Relaxed point defects in Pt5Sn2 (P4/mmm)

Each is one defect in a periodic cell, named by the atoms that it adds and removes. Nearby atoms may have rearranged, and its site needn't be the most stable one. Unless it was free, the lattice is the bulk crystal's, which may come from another functional.

One Pt vacancy (Pt39Sn16), relaxed in r2SCAN:
55
Lattice="0 -8.0451 7.5949 -8.0451 0 7.5949 -16.0903 -16.0903 15.1899" pbc="T T T"
Sn -4.023 -4.023 3.797
Sn 0 -4.023 3.797
Sn -4.023 0 3.797
Pt -2.009 -4.033 5.608
Pt -4.033 -2.009 5.608
Pt -8.045 -8.045 7.595
Pt -4.048 -8.045 7.595
Sn -1.962 -6.083 7.595
Sn -6.035 -6.035 7.595
Pt -8.045 -4.048 7.595
Pt -4.023 -4.023 7.595
Sn -6.083 -1.962 7.595
Pt -8.045 -10.051 9.604
Pt -4.012 -10.055 9.582
Pt -10.051 -8.045 9.604
Pt -6.039 -8.045 9.604
Pt -8.045 -6.039 9.604
Pt -10.055 -4.012 9.582
Sn -12.068 -12.068 11.392
Sn -8.045 -12.068 11.392
Sn -12.068 -8.045 11.392
Sn -8.045 -8.045 11.435
Pt -10.055 -12.057 13.203
Pt -6.036 -12.057 13.203
Pt -12.057 -10.055 13.203
Pt -12.057 -6.036 13.203
Pt -8.045 -10.042 13.254
Pt -10.042 -8.045 13.254
Pt -6.048 -8.045 13.254
Pt -8.045 -6.048 13.254
Pt -12.042 -16.09 15.19
Sn -14.128 -14.128 15.19
Sn -10.055 -14.08 15.19
Pt -12.068 -12.068 15.19
Pt -16.09 -12.042 15.19
Sn -14.08 -10.055 15.19
Sn -10.007 -10.007 15.19
Pt -16.09 -18.087 17.126
Pt -18.087 -16.09 17.126
Pt -14.093 -16.09 17.126
Pt -16.09 -14.093 17.126
Pt -12.078 -18.1 17.177
Pt -12.078 -14.081 17.177
Pt -18.1 -12.078 17.177
Pt -14.081 -12.078 17.177
Sn -16.09 -16.09 18.945
Pt -14.081 -20.123 20.798
Pt -16.09 -18.096 20.776
Pt -18.096 -16.09 20.776
Pt -14.084 -16.09 20.776
Pt -20.123 -14.081 20.798
Pt -16.09 -14.084 20.776
Sn -18.1 -18.1 22.785
Pt -20.102 -22.126 24.772
Pt -22.126 -20.102 24.772

One Sn vacancy (Pt40Sn15), relaxed in r2SCAN:
55
Lattice="0 -8.0451 7.5949 -8.0451 0 7.5949 -16.0903 -16.0903 15.1899" pbc="T T T"
Pt -1.998 -4.03 5.612
Pt -4.03 -1.998 5.612
Sn -6.034 -6.034 7.595
Pt -8.037 -10.07 9.577
Pt -4.03 -10.07 9.577
Pt -6.034 -8.059 9.559
Pt -10.07 -8.037 9.577
Pt -8.059 -6.034 9.559
Pt -10.07 -4.03 9.577
Sn -8.035 -8.035 11.388
Sn -4.032 -8.035 11.388
Sn -8.035 -4.032 11.388
Pt -10.07 -12.075 13.207
Pt -6.034 -12.054 13.225
Pt -12.075 -10.07 13.207
Pt -8.037 -10.043 13.207
Pt -10.043 -8.037 13.207
Pt -12.054 -6.034 13.225
Pt -16.035 -16.035 15.19
Pt -12.123 -16.035 15.19
Sn -10.121 -14.079 15.19
Pt -16.035 -12.123 15.19
Pt -12.123 -12.123 15.19
Pt -8.062 -12.051 15.19
Sn -14.079 -10.121 15.19
Sn -10.056 -10.056 15.19
Pt -12.051 -8.062 15.19
Pt -16.083 -18.088 17.172
Pt -12.075 -18.088 17.172
Pt -18.088 -16.083 17.172
Pt -14.079 -16.008 17.158
Pt -16.008 -14.079 17.158
Pt -12.15 -14.079 17.158
Pt -18.088 -12.075 17.172
Pt -14.079 -12.15 17.158
Sn -16.081 -16.081 18.991
Sn -12.077 -16.081 18.991
Sn -16.081 -12.077 18.991
Sn -12.077 -12.077 18.991
Pt -14.079 -20.195 20.817
Pt -16.083 -18.115 20.802
Pt -18.115 -16.083 20.802
Pt -14.079 -16.104 20.82
Pt -20.195 -14.079 20.817
Pt -16.104 -14.079 20.82
Sn -18.037 -22.124 22.785
Pt -20.096 -20.096 22.785
Sn -18.102 -18.102 22.785
Sn -22.124 -18.037 22.785
Pt -16.107 -16.107 22.785
Pt -20.099 -22.124 24.749
Pt -22.124 -20.099 24.749
Sn -20.122 -20.122 26.578
Pt -22.124 -24.053 28.412
Pt -24.053 -22.124 28.412
